Relaxed structures from a DFT study of these cases:
- N on O's site with added F near the interface of amorphous Al2O3 on amorphous InGaZnO4
- N on O's site near the interface of amorphous Al2O3 on amorphous InGaZnO4

They can include metastable forms and reference structures, such as a clean host or a free molecule. Learned potentials proposed many of the starting structures, and made any amorphous part.

A periodic cell (Al52FGa20In20NO157Zn20, charge +3, net moment 1 μB), relaxed in r2SCAN:
271
Lattice="11 0 0 0 11 0 0 0 25.6374" pbc="T T T"
Ga 8.284 3.754 0.305
O 7.524 9.504 0.251
O 0.247 9.933 0.264
In 2.569 3.944 0.541
Zn 6.919 0.282 0.74
Zn 3.536 0.519 0.712
O 5.666 7.202 0.671
In 9.371 9.108 1.023
Ga 5.681 5.313 1.072
In 3.558 7.52 1.119
O 5.81 3.261 1.183
O 8.977 5.292 1.162
In 10.938 6.153 1.175
O 1.377 7.731 1.17
O 3.827 5.382 1.403
O 9.087 2.629 1.575
Zn 10.972 2.925 1.662
O 0.431 0.997 1.776
O 3.176 2.173 1.782
O 3.259 9.894 1.757
Zn 1.395 9.64 1.865
O 0.947 4.481 2.211
O 5.725 0.32 2.403
O 8.715 10.645 2.431
O 9.606 7.568 2.509
Ga 5.515 2.154 2.553
O 6.379 5.604 2.864
Ga 10.291 0.352 3.037
Zn 8.421 5.866 2.958
O 4.281 7.754 3.12
Zn 8.662 2.927 3.39
O 0.302 9.763 3.507
Ga 2.744 2.037 3.558
In 4.211 9.932 3.609
O 0.989 6.741 3.749
O 6.97 2.213 3.768
Zn 4.896 4.801 3.912
O 4.476 2.775 4
Ga 1.338 4.906 3.995
Ga 10.646 7.993 3.968
In 7.323 0.028 4.084
Zn 2.825 7.159 4.242
In 6.08 7.424 4.218
O 9.349 4.446 4.337
O 9.925 1.482 4.435
O 1.512 3.025 4.439
O 5.997 9.49 4.54
O 2.895 0.47 4.551
O 3.149 5.24 4.622
O 8.003 6.934 4.884
Zn 1.459 10.083 5.052
O 2.911 8.843 5.174
Ga 5.787 2.571 5.442
Zn 10.74 3.202 5.394
O 6.147 4.396 5.489
O 8.604 10.093 5.533
O 10.615 8.186 5.773
O 6.67 1.061 5.937
O 0.755 4.914 5.939
In 8.204 5.066 5.949
O 5.27 7.016 6.102
In 9.767 0.562 6.409
In 2.682 4.07 6.453
Zn 2.889 0.89 6.645
In 8.627 8.255 6.581
O 4.311 2.554 6.729
Zn 0.26 6.578 6.719
O 0.752 10.757 6.723
O 9.813 2.623 7.032
In 3.804 8.161 6.953
Zn 5.617 5.439 7.222
O 1.781 2.402 7.334
O 4.233 10.397 7.327
O 9.338 6.327 7.354
In 6.447 10.729 7.445
O 1.662 7.713 7.62
O 3.648 5.404 7.721
O 7.369 4.394 7.79
O 7.075 8.811 7.919
Ga 0.774 9.338 7.896
O 8.48 0.424 8.096
In 8.059 2.513 8.486
Ga 4.436 2.252 8.561
O 6.131 1.563 8.72
In 0.264 2.98 8.67
O 10.088 9.071 8.653
Zn 8.592 5.463 8.976
O 4.156 8.27 9.028
Ga 3.926 10.138 9.236
O 5.762 6.029 9.306
O 3.442 0.945 9.398
O 1.92 9.717 9.368
Ga 4.037 5.336 9.521
O 9.437 3.771 9.597
Zn 2.118 7.698 9.612
O 10.959 1.172 9.68
In 6.253 8.038 9.705
O 4.173 3.509 9.867
O 1.571 4.015 9.921
In 9.401 10.883 9.915
Zn 1.645 0.456 10.149
O 8.313 7.033 10.175
Ga 9.948 7.934 10.151
O 5.618 10.105 10.273
O 0.433 6.951 10.427
Zn 6.281 0.984 10.605
O 8.151 1.434 10.623
O 6.632 3.842 10.695
O 3.136 6.431 10.743
Ga 2.762 2.998 11.017
N 6.244 4.881 11.046
O 9.738 9.382 11.339
In 9.292 2.861 11.614
In 1.157 5.353 11.583
O 2.133 1.432 11.72
O 3.377 9.289 11.913
Zn 7.855 6.364 11.991
Ga 4.033 7.471 12.005
O 5.878 7.642 12.066
O 5.231 1.314 12.184
O 0.027 3.676 12.243
O 2.901 4.267 12.314
Zn 4.875 10.422 12.325
O 8.407 4.634 12.507
O 10.098 1.194 12.914
Ga 0.949 1.288 13.108
O 8.305 7.824 13.248
Ga 9.796 9.002 13.154
Ga 2.236 9.105 13.404
O 0.517 8.258 13.463
O 3.167 7.266 13.566
Ga 5.934 2.038 13.652
F 5.508 3.874 13.728
O 0.745 5.572 13.713
Ga 6.596 8.324 13.749
O 7.691 2.389 13.922
O 6.126 10.112 13.942
Al 0.133 3.974 14.001
Zn 3.55 4.418 13.997
O 1.537 10.767 13.962
Al 8.07 4.137 14.123
O 1.151 2.598 14.36
Al 0.638 6.968 14.709
O 9.508 9.96 14.667
In 9.279 1.078 14.867
O 9.61 3.831 14.907
O 7.439 5.538 15.018
O 3.12 9.22 15.119
O 5.269 1.465 15.3
O 5.713 7.577 15.255
O 4.088 5.694 15.437
Al 3.613 7.498 15.388
O 10.174 7.206 15.64
Al 6.11 10.89 15.58
Al 1.987 10.446 15.726
O 3.121 3.471 15.792
Al 5.812 5.725 15.86
O 1.941 6.796 15.852
Al 1.389 2.508 16.149
Al 8.594 6.498 16.127
Al 9.846 8.963 16.127
O 7.73 0.321 16.168
O 2.316 1.035 16.331
O 0.726 4.26 16.3
Al 2.385 5.097 16.279
O 8.173 8.264 16.372
O 0.498 9.651 16.4
O 10.575 1.872 16.456
Al 4.604 2.725 16.453
Al 9.884 3.576 16.743
O 5.797 4.058 16.665
O 5.504 9.752 16.765
Al 6.51 8.242 16.958
O 8.104 2.754 17.232
O 8.915 5.104 17.193
O 6.684 6.389 17.349
O 3.969 7.662 17.344
Al 7.298 4.255 17.624
O 2.735 10.161 17.69
Al 7.866 1.101 17.773
Al 4.205 9.317 17.892
O 4.308 1.949 17.965
O 2.578 5.21 18.003
O 1.551 2.564 18.114
Al 0.99 9.569 18.121
Al 2.639 1.046 18.203
Al 2.763 6.897 18.439
O 10.177 9.071 18.546
O 10.301 3.477 18.561
O 1.382 7.944 18.621
O 6.464 0.504 18.665
O 9.32 0.761 18.723
Al 10.879 1.766 18.721
Al 1.143 4.297 18.695
O 6.723 8.496 18.726
O 0.88 0.196 18.861
O 0.092 5.732 18.881
Al 7.191 6.777 19.166
O 7.448 4.718 19.325
Al 9.438 5.033 19.259
O 8.927 6.822 19.333
Al 10.689 7.417 19.298
Al 5.121 1.497 19.521
O 4.548 9.339 19.67
Al 9.469 10.269 19.671
Al 6.373 9.955 19.839
O 3.355 0.867 19.914
O 3.458 6.755 20.043
O 1.838 4.255 20.405
O 5.943 6.378 20.364
O 0.435 1.901 20.494
O 5.984 2.796 20.484
O 7.989 10.164 20.537
Al 0.964 0.185 20.763
Al 6.138 4.615 20.817
Al 4.85 7.755 20.812
O 5.578 0.343 20.922
O 2.053 9.754 20.872
O 9.761 4.711 20.979
O 0.1 7.458 21.026
Al 3.75 10.446 21.002
Al 2.934 5.469 21.126
O 10.435 10.354 21.103
Al 1.274 2.995 21.528
O 6.21 8.77 21.492
O 4.368 4.563 21.671
Al 1.653 8.172 21.804
Al 6.594 1.663 21.855
Al 0.053 5.778 21.861
O 3.611 8.298 22.05
O 1.821 6.294 22.221
Al 7.589 9.625 22.175
O 8.255 2.352 22.285
O 7.177 4.861 22.323
Al 8.862 4.198 22.428
O 2.671 2.454 22.537
O 0.987 0.461 22.575
O 0.421 3.984 22.68
O 3.862 10.95 22.798
Al 10.595 10.241 22.903
Al 4.122 3.364 22.951
O 9.056 9.088 23.032
O 6.996 0.117 23.052
O 9.771 5.935 23.13
O 5.589 2.391 23.163
Al 2.459 0.854 23.346
O 0.757 8.858 23.304
O 5.015 6.468 23.611
Al 6.568 5.78 23.72
Al 4.131 7.939 23.674
Al 9.268 7.464 23.787
Al 5.347 10.856 23.78
Al 8.679 1.713 23.901
O 9.992 0.548 24.227
O 9.312 3.541 24.247
O 7.569 7.181 24.227
O 5.345 9.149 24.278
Al 0.096 3.953 24.372
O 4.037 3.484 24.723
O 2.828 8.089 24.825
O 2.142 0.542 25.012
Al 5.695 2.653 25.045
Al 1.034 8.407 25.037
O 6.691 4.634 25.115
O 7.475 1.971 25.208
Al 6.532 8.237 25.219
O 5.179 0.822 25.281
O 0.997 5.169 25.251
O 10.259 7.668 25.254
O 0.618 2.604 25.391
Al 0.433 0.766 25.525

A periodic cell (Al52FGa20In20NO157Zn20, charge +4), relaxed in r2SCAN:
271
Lattice="11 0 0 0 11 0 0 0 25.6374" pbc="T T T"
O 7.516 9.51 0.242
Ga 8.289 3.757 0.296
O 0.242 9.941 0.269
In 2.578 3.956 0.54
Zn 6.931 0.293 0.731
Zn 3.54 0.5 0.695
O 5.659 7.212 0.668
In 9.363 9.107 1.003
Ga 5.691 5.322 1.062
In 3.559 7.523 1.115
O 5.824 3.27 1.177
O 8.993 5.291 1.159
In 10.946 6.159 1.176
O 1.379 7.736 1.18
O 3.838 5.381 1.435
O 9.101 2.629 1.561
Zn 10.979 2.942 1.659
O 0.459 1.012 1.774
O 3.237 2.162 1.79
O 3.251 9.888 1.752
Zn 1.386 9.643 1.867
O 0.972 4.485 2.215
O 5.71 0.314 2.401
O 8.701 10.663 2.393
Ga 5.448 2.152 2.522
O 9.609 7.583 2.507
O 6.388 5.63 2.851
Zn 8.416 5.892 2.933
Ga 10.281 0.363 2.991
O 4.29 7.766 3.125
Zn 8.623 2.944 3.356
O 0.29 9.778 3.511
Ga 2.742 2.045 3.554
In 4.217 9.944 3.591
O 6.936 2.216 3.73
O 0.973 6.737 3.77
Zn 4.881 4.821 3.864
In 7.315 0.045 4.047
O 4.464 2.798 4.009
Ga 1.351 4.908 4.005
Ga 10.64 8.008 3.973
Zn 2.809 7.179 4.216
In 6.085 7.446 4.218
O 9.353 4.436 4.322
O 9.908 1.488 4.39
O 1.514 3.026 4.441
O 2.911 0.485 4.553
O 3.154 5.262 4.639
O 5.978 9.527 4.591
O 8.011 6.943 4.859
Zn 1.468 10.126 5.032
O 2.901 8.861 5.158
Zn 10.725 3.205 5.339
Ga 5.816 2.602 5.409
O 6.151 4.43 5.444
O 8.594 10.057 5.463
O 10.62 8.178 5.788
In 8.201 5.071 5.918
O 6.778 1.144 5.953
O 0.771 4.887 5.971
O 5.305 7.039 6.117
In 9.77 0.524 6.315
In 2.721 4.081 6.464
Zn 2.956 0.91 6.612
In 8.627 8.236 6.553
O 4.365 2.558 6.739
Zn 0.241 6.551 6.716
O 0.741 10.748 6.719
In 3.802 8.166 6.912
O 9.857 2.574 6.988
Zn 5.639 5.432 7.193
O 4.248 10.419 7.32
O 1.853 2.39 7.351
O 9.308 6.301 7.354
In 6.448 10.726 7.36
O 1.689 7.673 7.601
O 7.359 4.33 7.74
O 3.714 5.369 7.77
Ga 0.804 9.293 7.843
O 7.11 8.843 7.898
O 8.524 0.38 8.022
In 8.066 2.447 8.372
Ga 4.485 2.248 8.572
In 0.274 2.943 8.589
O 10.137 8.999 8.643
O 6.163 1.509 8.736
Zn 8.505 5.417 8.974
O 4.143 8.266 8.983
Ga 3.916 10.149 9.222
O 5.92 6.02 9.335
O 1.925 9.726 9.334
O 3.451 0.969 9.429
O 9.396 3.676 9.544
Ga 4.215 5.34 9.552
Zn 2.197 7.646 9.587
In 6.233 8.045 9.617
O 10.886 1.23 9.846
In 9.41 10.731 9.802
O 4.253 3.509 9.9
O 1.487 3.847 10.019
Zn 1.621 0.439 10.149
O 8.388 7.012 10.165
Ga 10.045 7.859 10.155
O 5.591 10.053 10.272
O 0.535 6.888 10.403
Zn 6.332 0.877 10.61
O 8.201 1.196 10.653
O 3.245 6.392 10.749
O 6.784 3.476 10.941
Ga 2.834 2.928 11.002
O 9.815 9.317 11.324
In 9.667 2.472 11.378
N 6.547 4.428 11.537
In 1.143 5.276 11.596
O 2.13 1.394 11.728
O 3.389 9.258 11.915
Zn 7.787 6.711 11.978
Ga 4.071 7.453 12.027
O 5.92 7.648 12.14
O 5.232 1.296 12.161
O 10.579 3.986 12.341
O 2.872 4.195 12.312
Zn 4.851 10.416 12.332
O 7.764 4.815 12.393
O 10.201 1.076 12.915
Ga 1.04 1.216 13.178
Ga 9.853 9.071 13.161
O 8.323 7.936 13.335
Ga 2.28 9.067 13.431
O 0.541 8.26 13.463
O 3.203 7.259 13.587
Ga 5.915 1.971 13.665
O 0.875 5.562 13.735
F 5.479 3.818 13.788
Ga 6.593 8.38 13.844
O 7.678 2.395 13.855
Zn 3.513 4.457 13.989
O 6.099 10.158 13.979
O 1.602 10.722 14.006
Al 0.071 4.047 14.084
Al 7.945 4.145 14.091
O 1.1 2.636 14.289
Al 0.655 6.975 14.705
O 9.532 9.989 14.692
In 9.251 1.087 14.838
O 9.493 3.944 14.878
O 7.392 5.561 15.019
O 3.163 9.213 15.146
O 5.24 1.472 15.321
O 5.697 7.595 15.303
O 4.071 5.693 15.445
Al 3.621 7.497 15.425
O 10.17 7.204 15.609
Al 6.083 10.91 15.632
O 3.074 3.479 15.779
Al 2.018 10.419 15.776
Al 5.785 5.742 15.895
O 1.935 6.825 15.874
Al 1.344 2.525 16.105
Al 8.595 6.497 16.098
Al 9.852 8.959 16.138
O 7.712 0.353 16.165
O 0.66 4.282 16.166
O 2.263 1.05 16.318
Al 2.337 5.107 16.261
O 10.52 1.923 16.368
O 8.17 8.259 16.373
O 0.509 9.628 16.409
Al 4.567 2.755 16.452
Al 9.815 3.598 16.73
O 5.769 4.073 16.684
O 5.501 9.754 16.802
Al 6.514 8.245 16.994
O 8.075 2.79 17.229
O 8.891 5.136 17.204
O 6.653 6.391 17.384
O 3.954 7.659 17.366
Al 7.268 4.293 17.644
O 2.725 10.177 17.675
Al 7.854 1.134 17.773
Al 4.185 9.316 17.906
O 4.271 1.969 17.96
O 2.523 5.208 17.985
O 1.504 2.595 18.082
Al 0.974 9.579 18.136
Al 2.608 1.075 18.193
Al 2.735 6.891 18.442
O 10.278 3.495 18.543
O 10.162 9.086 18.547
O 1.37 7.957 18.641
O 6.45 0.534 18.658
O 9.315 0.786 18.712
Al 1.126 4.305 18.74
O 6.732 8.51 18.749
Al 10.863 1.794 18.751
O 0.872 0.221 18.854
O 0.08 5.743 18.895
Al 7.187 6.79 19.195
O 7.445 4.733 19.346
Al 9.423 5.048 19.271
Al 10.676 7.431 19.317
O 8.921 6.836 19.361
Al 5.1 1.518 19.516
O 4.536 9.351 19.673
Al 9.456 10.292 19.669
Al 6.362 9.976 19.845
O 3.329 0.887 19.908
O 3.451 6.75 20.037
O 1.847 4.256 20.419
O 5.935 6.391 20.383
O 0.434 1.924 20.496
O 5.97 2.811 20.482
O 7.979 10.202 20.539
Al 0.966 0.201 20.76
Al 6.129 4.626 20.83
Al 4.839 7.767 20.813
O 5.557 0.361 20.913
O 2.049 9.767 20.869
O 9.766 4.711 20.983
O 0.091 7.471 21.04
Al 3.743 10.469 20.996
Al 2.934 5.481 21.141
O 10.432 10.375 21.094
Al 1.278 3.001 21.547
O 6.202 8.791 21.489
O 4.366 4.577 21.685
Al 1.649 8.184 21.808
Al 6.587 1.675 21.851
Al 0.049 5.787 21.871
O 3.6 8.295 22.05
O 1.815 6.305 22.226
Al 7.586 9.638 22.174
O 8.251 2.361 22.281
O 7.176 4.868 22.327
Al 8.858 4.205 22.43
O 2.676 2.463 22.548
O 0.985 0.483 22.568
O 0.428 3.998 22.687
O 3.859 10.955 22.794
Al 10.593 10.255 22.897
O 6.989 0.128 23.046
Al 4.124 3.376 22.959
O 9.056 9.1 23.025
O 9.764 5.94 23.133
O 5.588 2.401 23.164
Al 2.458 0.859 23.344
O 0.759 8.88 23.305
O 5.014 6.477 23.624
Al 6.569 5.792 23.718
Al 4.123 7.944 23.674
Al 9.266 7.475 23.78
Al 5.344 10.863 23.775
Al 8.68 1.72 23.894
O 9.996 0.558 24.225
O 9.318 3.543 24.245
O 7.567 7.195 24.222
O 5.333 9.158 24.276
Al 0.1 3.962 24.377
O 4.044 3.498 24.731
O 2.821 8.091 24.827
O 2.141 0.541 25.009
Al 5.7 2.658 25.042
Al 1.031 8.418 25.036
O 6.702 4.649 25.115
O 7.478 1.978 25.203
O 10.263 7.673 25.248
Al 6.522 8.245 25.21
O 5.182 0.829 25.279
O 1.004 5.178 25.255
O 0.633 2.614 25.393
Al 0.436 0.775 25.521

A periodic cell (Al52FGa20In20NO157Zn20, charge +2, net moment 2 μB), relaxed in r2SCAN:
271
Lattice="11 0 0 0 11 0 0 0 25.6374" pbc="T T T"
O 7.558 9.475 0.239
Ga 8.287 3.746 0.314
O 0.263 9.913 0.259
In 2.57 3.946 0.495
Zn 6.947 0.25 0.708
Zn 3.542 0.531 0.686
O 5.687 7.179 0.66
Ga 5.685 5.296 1.074
O 8.959 5.323 1.097
In 3.567 7.506 1.093
In 9.395 9.087 1.053
O 5.849 3.233 1.186
In 10.934 6.144 1.165
O 1.382 7.715 1.157
O 3.832 5.374 1.35
O 9.075 2.658 1.614
Zn 10.977 2.903 1.638
O 3.316 9.828 1.637
O 3.093 2.199 1.655
O 0.407 0.979 1.753
Zn 1.441 9.637 1.852
O 0.912 4.483 2.191
O 5.803 0.29 2.386
O 8.748 10.622 2.451
Ga 5.75 2.125 2.579
O 9.606 7.553 2.551
O 6.383 5.568 2.872
Zn 8.431 5.82 2.938
Ga 10.322 0.327 3.061
O 4.277 7.707 3.104
Ga 2.818 2.031 3.44
Zn 8.804 2.901 3.492
O 0.347 9.747 3.494
In 4.24 9.894 3.52
O 0.998 6.733 3.749
O 7.113 2.121 3.843
O 4.564 2.713 3.908
Zn 4.947 4.72 3.943
Ga 1.301 4.892 3.971
Ga 10.684 8.007 3.987
In 7.326 10.928 4.115
O 2.907 0.404 4.248
Zn 2.827 7.142 4.249
O 9.345 4.557 4.258
In 6.019 7.334 4.279
O 1.624 3.028 4.374
O 10.067 1.488 4.473
O 5.982 9.397 4.514
O 3.176 5.218 4.579
O 7.908 6.912 5.013
Zn 1.546 10.216 5.004
O 2.895 8.851 5.122
Ga 5.724 2.454 5.481
O 6.146 4.272 5.535
O 8.704 10.06 5.469
Zn 0.075 2.965 5.619
O 10.629 8.175 5.802
O 0.81 4.903 5.907
O 6.575 0.921 5.955
In 8.269 5.003 5.951
O 5.056 6.856 6.134
In 2.753 4.038 6.339
In 9.704 0.567 6.43
O 4.144 2.385 6.611
In 8.618 8.246 6.587
Zn 0.254 6.54 6.702
O 0.765 10.786 6.699
In 3.833 8.3 6.905
Zn 2.721 0.928 6.991
O 9.698 2.646 7.029
O 1.48 2.51 7.138
Zn 5.678 5.409 7.302
O 4.123 10.407 7.26
O 9.382 6.317 7.379
O 1.699 7.681 7.583
In 6.325 10.811 7.649
O 7.408 4.459 7.799
Ga 0.751 9.291 7.793
O 7.03 8.815 7.853
O 3.959 4.563 8.035
O 8.399 0.443 8.113
Ga 4.357 2.645 8.547
In 8.041 2.572 8.506
O 10.079 9.093 8.609
O 6.042 1.878 8.666
In 0.21 3.041 8.723
Zn 8.552 5.525 9.005
O 4.112 8.339 9.034
O 3.245 1.146 9.073
Ga 3.812 10.247 9.148
O 5.837 6.1 9.307
O 1.877 9.775 9.286
Zn 2.154 7.672 9.545
O 9.425 3.821 9.638
O 10.862 1.226 9.713
In 6.227 8.121 9.66
Ga 4.307 5.244 9.817
O 5.619 10.386 9.793
O 1.635 3.939 9.939
In 9.317 10.905 9.92
Zn 1.573 0.502 10.101
Ga 9.988 7.971 10.119
O 8.367 7.061 10.228
O 4.391 3.434 10.33
O 0.451 6.947 10.369
Zn 6.094 1.218 10.542
O 8.034 1.478 10.588
O 3.142 6.415 10.695
Ga 2.768 3.002 11.169
O 9.793 9.423 11.307
In 1.034 5.301 11.535
In 9.298 2.755 11.622
O 2.134 1.373 11.696
Ga 4.019 7.608 11.855
O 5.744 8.42 11.861
O 3.244 9.368 11.858
Zn 8.184 6.296 12.035
O 5.225 5.755 12.139
O 5.182 1.184 12.209
O 0.025 3.562 12.268
O 8.309 4.463 12.422
Zn 4.95 10.29 12.37
O 2.636 4.249 12.485
N 6.247 6.099 12.773
O 10.062 1.069 12.871
Ga 0.916 1.259 13.069
Ga 9.821 9.077 13.138
O 8.367 7.859 13.211
O 0.527 8.269 13.439
Ga 2.197 9.149 13.373
O 3.333 7.216 13.495
Zn 3.772 5.108 13.615
O 0.418 5.622 13.592
Ga 5.858 1.958 13.675
Ga 6.619 8.292 13.677
F 5.403 3.752 13.844
O 7.63 2.3 13.912
O 6.196 10.086 14.013
O 1.502 10.765 13.976
Al 0.162 3.948 14.06
Al 8.031 4.044 14.091
O 1.097 2.496 14.362
Al 0.586 6.951 14.659
O 9.534 9.967 14.687
In 9.288 1.09 14.873
O 9.568 3.671 14.871
O 7.509 5.463 15.048
O 3.107 9.189 15.064
O 5.762 7.561 15.247
O 5.268 1.404 15.348
O 4.141 5.683 15.437
Al 3.647 7.491 15.364
Al 6.152 10.866 15.62
O 1.971 6.718 15.681
O 10.195 7.204 15.679
Al 1.988 10.422 15.716
Al 5.864 5.692 15.844
O 3.096 3.417 15.866
Al 1.453 2.495 16.121
O 0.7 4.253 16.097
Al 8.619 6.478 16.148
Al 9.858 8.958 16.138
O 7.771 0.294 16.201
Al 2.428 5.035 16.188
O 2.324 0.992 16.34
Al 4.596 2.718 16.437
O 8.197 8.25 16.383
O 0.518 9.621 16.401
O 10.601 1.838 16.517
Al 9.893 3.54 16.718
O 5.812 4.04 16.678
O 5.513 9.719 16.78
Al 6.533 8.222 16.939
O 8.123 2.734 17.241
O 8.953 5.077 17.198
O 6.719 6.368 17.337
O 3.943 7.638 17.311
Al 7.316 4.233 17.616
O 2.752 10.126 17.687
Al 7.884 1.086 17.789
O 2.525 5.205 17.93
Al 4.214 9.28 17.89
O 4.328 1.929 17.964
O 1.571 2.57 18.09
Al 1.011 9.553 18.116
Al 2.66 1.036 18.187
Al 2.756 6.863 18.416
O 10.339 3.477 18.536
O 10.191 9.062 18.544
O 1.386 7.919 18.602
O 6.48 0.477 18.667
O 9.331 0.753 18.741
Al 10.897 1.747 18.65
Al 1.165 4.274 18.718
O 6.725 8.465 18.719
O 0.899 0.184 18.84
O 0.119 5.715 18.911
Al 9.459 5.013 19.239
Al 7.205 6.752 19.156
O 7.464 4.7 19.317
O 8.943 6.804 19.311
Al 10.699 7.405 19.292
Al 5.132 1.473 19.51
O 4.555 9.308 19.665
Al 9.479 10.257 19.668
Al 6.382 9.929 19.829
O 3.361 0.846 19.907
O 3.474 6.715 20.012
O 1.879 4.224 20.401
O 5.956 6.353 20.352
O 0.452 1.895 20.456
O 6.002 2.769 20.475
O 7.999 10.132 20.529
Al 0.973 0.18 20.738
Al 6.154 4.589 20.805
Al 4.861 7.728 20.796
O 5.582 0.315 20.913
O 2.056 9.737 20.858
O 9.762 4.696 20.966
O 0.1 7.454 21.022
Al 3.755 10.424 20.989
Al 2.954 5.45 21.121
O 10.447 10.345 21.093
Al 1.287 2.966 21.517
O 6.218 8.741 21.484
O 4.388 4.541 21.66
Al 6.608 1.631 21.845
Al 0.055 5.765 21.844
Al 1.655 8.161 21.797
O 3.616 8.27 22.029
O 1.826 6.277 22.196
Al 7.597 9.595 22.168
O 8.268 2.324 22.27
O 7.186 4.838 22.313
Al 8.868 4.174 22.414
O 0.995 0.462 22.548
O 2.689 2.437 22.527
O 0.427 3.963 22.659
O 3.867 10.922 22.788
Al 4.146 3.338 22.936
Al 10.604 10.23 22.889
O 7 0.086 23.038
O 9.068 9.065 23.017
O 9.786 5.921 23.122
O 5.608 2.361 23.15
Al 2.465 0.836 23.329
O 0.767 8.853 23.295
O 5.022 6.448 23.584
Al 6.572 5.755 23.711
Al 4.141 7.918 23.657
Al 9.276 7.447 23.784
Al 5.354 10.834 23.769
Al 8.698 1.705 23.892
O 10 0.525 24.207
O 9.307 3.529 24.227
O 7.574 7.158 24.207
O 5.357 9.125 24.271
Al 0.09 3.939 24.352
O 4.064 3.471 24.701
O 2.826 8.049 24.793
O 2.138 0.521 24.988
Al 5.713 2.637 25.038
Al 1.041 8.394 25.031
O 6.684 4.604 25.1
O 7.498 1.946 25.202
O 0.994 5.154 25.228
O 10.264 7.659 25.249
Al 6.551 8.216 25.213
O 5.198 0.805 25.266
O 0.591 2.582 25.36
Al 0.434 0.746 25.515
